Relaxed surfaces of AgRbSnCaO4 (P21/m)

Miller indices refer to the conventional cell with roughly a = 5.8 Å, b = 3.3 Å, c = 12.7 Å, beta = 90.3°. A slab's termination, or an adsorbate's site, needn't be the most stable one. Unless it was free, the lattice is the bulk crystal's, which may come from another functional.

A (11-2) slab (8 Ag, 8 Ca, 32 O, 8 Rb and 8 Sn atoms), relaxed in r2SCAN:
64
Lattice="6.8199 0 0 3.3624 13.8201 0 0 0 25.7477" pbc="T T F"
O 6.395 3.811 8.131
Rb 4.389 8.611 8.313
O 2.533 3.702 8.529
Rb 7.792 8.712 8.5
Ca 4.443 4.833 8.62
Sn 7.839 4.999 8.827
O 2.497 6.405 8.768
O 2.903 11.006 8.849
Ag 6.403 1.908 9.046
Ag 2.459 1.755 9.065
O 6.269 6.481 9.089
O 5.917 10.871 9.059
Ca 7.834 12.325 9.233
Sn 4.408 12.17 9.482
O 5.897 13.567 9.493
O 9.707 13.724 9.779
O 4.66 4.978 10.85
O 7.685 4.891 10.884
Ca 2.769 6.215 11.207
Sn 6.153 6.344 11.212
Rb 2.719 9.739 11.444
O 7.706 7.627 11.54
O 8.031 12.215 11.511
Ag 0.858 2.937 11.607
Ag 4.685 3.065 11.635
Rb 6.196 9.934 11.6
O 4.282 12.085 11.552
O 4.609 7.714 11.678
Sn 9.544 13.525 11.913
Ca 6.185 13.673 11.852
O 0.9 0.991 12.271
O 4.682 1.124 12.407
O 6.036 6.053 13.34
O 2.998 6.186 13.477
Sn 4.537 7.472 13.835
Ca 7.895 7.325 13.896
Ag 6.033 4.112 14.113
Ag 3.041 4.24 14.141
Rb 7.884 11.063 14.147
O 9.471 13.283 14.069
O 6.05 8.782 14.237
O 2.979 8.912 14.196
O 6.375 13.37 14.207
Rb 4.542 11.258 14.304
Sn 4.566 0.833 14.536
Ca 1.129 0.962 14.541
O 6.058 2.199 14.898
O 3.034 2.286 14.863
O 4.374 7.274 15.969
O 8.184 7.43 16.255
Sn 2.853 8.827 16.265
Ca 6.247 8.672 16.515
O 4.449 0.696 16.659
Ag 4.315 5.269 16.702
Ag 1.44 5.422 16.682
O 8.164 10.126 16.689
Sn 2.879 2.178 16.92
O 4.358 9.992 16.899
O 1.401 0.772 16.979
Ca 6.275 2.344 17.127
O 1.365 3.475 17.219
Rb 6.288 12.286 17.247
Rb 9.692 12.386 17.435
O 4.323 3.366 17.617

A (001) slab (2 Ag, 2 Ca, 8 O, 2 Rb and 2 Sn atoms), relaxed in r2SCAN:
16
Lattice="3.3275 0 0 0 5.953 0 0 0 28.6529" pbc="T T F"
Rb 0.832 1.516 8.231
O 2.496 0.802 10.096
O 0.832 3.342 10.095
Sn 2.496 2.542 11.194
Ca 0.832 5.497 11.232
O 2.496 4.288 12.242
O 0.832 1.696 12.269
Ag 0.832 1.71 14.349
Ag 2.496 4.243 14.304
O 0.832 1.665 16.411
O 2.496 4.257 16.384
Ca 2.496 0.456 17.42
Sn 0.832 3.411 17.459
O 2.496 2.611 18.558
O 0.832 5.151 18.557
Rb 2.496 4.437 20.421
